Relaxed structures from a DFT study of one HF molecule on free-standing monolayer h-BN with a six-atom hole (one ring) whose 6 rim atoms each carry one H

They can include metastable forms, forms that only their symmetry keeps from distorting, and reference structures, such as a clean host or a free molecule. Many lattices were held, and may come from another functional. Learned potentials proposed many of the starting structures, and made any amorphous part.

A sheet (33 B, 1 F, 7 H and 33 N atoms), relaxed in r2SCAN+rVV10:
74
Lattice="14.9898 0 0 -7.4949 12.9816 0 0 0 14" pbc="T T F"
H -5.814 12.015 5.632
H 1.483 0.871 5.735
H 7.486 11.268 5.744
N 3.745 0.736 5.79
B 2.517 1.468 5.795
B 4.998 1.456 5.837
N 4.992 2.895 5.85
N 7.487 7.216 5.849
B 8.737 7.93 5.837
N 8.733 9.376 5.793
B -4.999 10.087 5.814
B 7.485 10.073 5.798
N -4.958 11.521 5.835
B -3.737 12.273 5.812
N 6.241 0.731 5.869
N 8.734 0.731 5.934
B 7.489 1.452 5.9
N 2.497 2.891 5.856
N 7.488 2.894 5.893
B 1.242 3.621 5.911
B 3.746 3.618 5.86
B 6.241 3.616 5.87
B 8.735 3.615 5.913
N -1.26 5.063 5.945
N 1.245 5.063 5.906
N 3.742 5.058 5.875
N 6.239 5.056 5.869
N 8.736 5.056 5.892
N 11.232 5.058 5.933
B -2.507 5.779 5.93
B -0.008 5.78 5.924
B 2.491 5.78 5.89
B 4.99 5.777 5.872
B 7.487 5.774 5.87
B 9.985 5.775 5.899
N -2.506 7.22 5.908
N -0.008 7.222 5.917
N 2.49 7.221 5.896
N 4.989 7.218 5.874
N 9.986 7.217 5.868
B -3.754 7.935 5.879
B -1.256 7.941 5.911
B 1.241 7.942 5.91
B 3.738 7.94 5.89
B 6.237 7.934 5.859
N -3.752 9.377 5.859
N -1.257 9.384 5.901
N 1.239 9.383 5.918
N 3.736 9.378 5.906
N 6.243 9.379 5.856
B -2.503 10.103 5.875
B -0.007 10.105 5.911
B 2.489 10.104 5.925
B 4.983 10.102 5.911
N -2.499 11.548 5.858
N -0.008 11.548 5.908
N 2.483 11.547 5.947
B -1.251 12.27 5.879
B 1.24 12.269 5.931
N 11.232 0.736 5.996
B 9.98 1.454 5.962
B 12.456 1.467 6.019
H -0.007 1.947 6.003
N 9.983 2.895 5.95
N 12.477 2.892 5.995
N -0.006 2.953 5.973
B -1.257 3.621 5.976
B 11.229 3.618 5.961
N 4.938 11.516 5.974
H 5.808 12.02 6.003
B 3.734 12.265 5.977
H 13.491 0.869 6.056
H -5.444 11.825 7.532
F -5.825 12.077 8.368

A sheet (33 B, 1 F, 7 H and 33 N atoms), relaxed in r2SCAN+rVV10:
74
Lattice="14.9898 0 0 -7.4949 12.9816 0 0 0 14" pbc="T T F"
H -5.827 12.021 5.612
H 1.471 0.874 5.726
H 7.475 11.272 5.704
N 3.733 0.741 5.757
N 6.23 0.736 5.826
B 2.506 1.473 5.77
B 4.987 1.461 5.798
N 2.486 2.896 5.822
N 4.981 2.9 5.811
B 3.734 3.623 5.822
B 6.23 3.621 5.832
N 3.73 5.063 5.833
N 6.227 5.061 5.83
B 2.48 5.785 5.846
B 4.978 5.782 5.83
B 7.476 5.779 5.83
N 2.479 7.225 5.848
N 4.978 7.223 5.831
N 7.476 7.221 5.808
N 9.974 7.221 5.825
B -3.765 7.94 5.832
B 3.727 7.944 5.844
B 6.226 7.939 5.818
B 8.725 7.935 5.795
N -3.764 9.382 5.81
N -1.268 9.389 5.848
N 6.232 9.384 5.815
N 8.721 9.381 5.751
B -5.011 10.092 5.771
B -2.514 10.108 5.824
B 7.474 10.077 5.758
N -4.969 11.525 5.801
N -2.51 11.553 5.811
B -3.748 12.278 5.774
B -1.262 12.275 5.833
N 8.723 0.736 5.894
B 7.478 1.457 5.859
B 9.968 1.458 5.926
N 7.476 2.899 5.854
N 9.971 2.9 5.915
N -0.018 2.958 5.938
B -1.269 3.626 5.94
B 1.23 3.626 5.874
B 8.723 3.62 5.875
B 11.218 3.623 5.926
N -1.272 5.068 5.905
N 1.233 5.068 5.864
N 8.724 5.061 5.854
N 11.221 5.063 5.894
B -2.518 5.784 5.888
B -0.019 5.785 5.88
B 9.973 5.78 5.859
N -2.518 7.225 5.86
N -0.02 7.227 5.868
B -1.268 7.946 5.86
B 1.229 7.947 5.86
N 1.228 9.388 5.866
N 3.724 9.382 5.86
B -0.019 10.109 5.859
B 2.477 10.109 5.878
B 4.972 10.106 5.87
N 4.926 11.521 5.937
N -0.019 11.552 5.859
N 2.472 11.552 5.903
B 1.229 12.273 5.887
B 3.723 12.27 5.94
N 11.22 0.741 5.963
H 13.48 0.874 6.031
B 12.444 1.472 5.99
H -0.019 1.953 5.968
N 12.465 2.897 5.963
H 5.797 12.024 5.968
H -5.402 11.773 7.518
F -5.737 11.968 8.388

A sheet (33 B, 1 F, 7 H and 33 N atoms), relaxed in r2SCAN+rVV10:
74
Lattice="14.9898 0 0 -7.4949 12.9816 0 0 0 14" pbc="T T F"
F 5.745 11.971 5.613
H 5.404 11.775 6.481
H 1.507 0.871 7.995
B 2.542 1.469 8.035
H 0.015 1.95 8.045
N 3.766 0.738 8.063
N 6.263 0.733 8.126
B 5.018 1.456 8.097
N 2.521 2.894 8.059
N 5.015 2.897 8.108
N 0.015 2.956 8.075
B -1.234 3.623 8.138
B 1.265 3.623 8.077
B 3.769 3.62 8.095
B 6.263 3.617 8.144
N -1.237 5.066 8.149
N 1.268 5.066 8.111
N 3.765 5.06 8.124
B 0.016 5.782 8.134
B 2.515 5.781 8.128
N 0.017 7.224 8.147
N -1.231 9.385 8.149
B -4.975 10.104 8.149
B -2.481 10.106 8.139
N -4.929 11.519 8.089
N -2.475 11.549 8.117
H -5.8 12.022 8.06
B -3.726 12.267 8.085
B -1.232 12.271 8.131
N 8.757 0.733 8.188
B 7.509 1.454 8.158
B 10 1.458 8.214
B 12.481 1.471 8.24
N 7.51 2.896 8.164
N 10.006 2.897 8.201
N 12.501 2.893 8.189
B 8.757 3.618 8.184
B 11.252 3.62 8.19
N 6.262 5.058 8.164
N 8.759 5.058 8.186
N 11.256 5.06 8.18
B -2.483 5.782 8.167
B 5.013 5.777 8.158
B 7.511 5.777 8.186
B 10.008 5.78 8.185
N -2.482 7.223 8.166
N 2.514 7.222 8.155
N 5.012 7.219 8.189
N 7.511 7.218 8.206
N 10.009 7.22 8.185
B -3.73 7.942 8.172
B -1.233 7.944 8.154
B 1.264 7.943 8.154
B 3.762 7.937 8.181
B 6.261 7.932 8.218
B 8.761 7.936 8.198
N -3.727 9.38 8.157
N 1.265 9.386 8.165
N 3.76 9.379 8.201
N 8.755 9.381 8.2
B 0.015 10.107 8.155
B 2.511 10.105 8.187
B 5.007 10.09 8.235
B 7.512 10.075 8.248
N 0.016 11.55 8.156
N 4.966 11.523 8.201
N 2.507 11.55 8.201
B 1.259 12.272 8.181
B 3.746 12.275 8.233
N 11.254 0.739 8.252
H 13.515 0.872 8.285
N 6.265 9.378 8.257
H 7.51 11.271 8.291
H 5.826 12.019 8.387
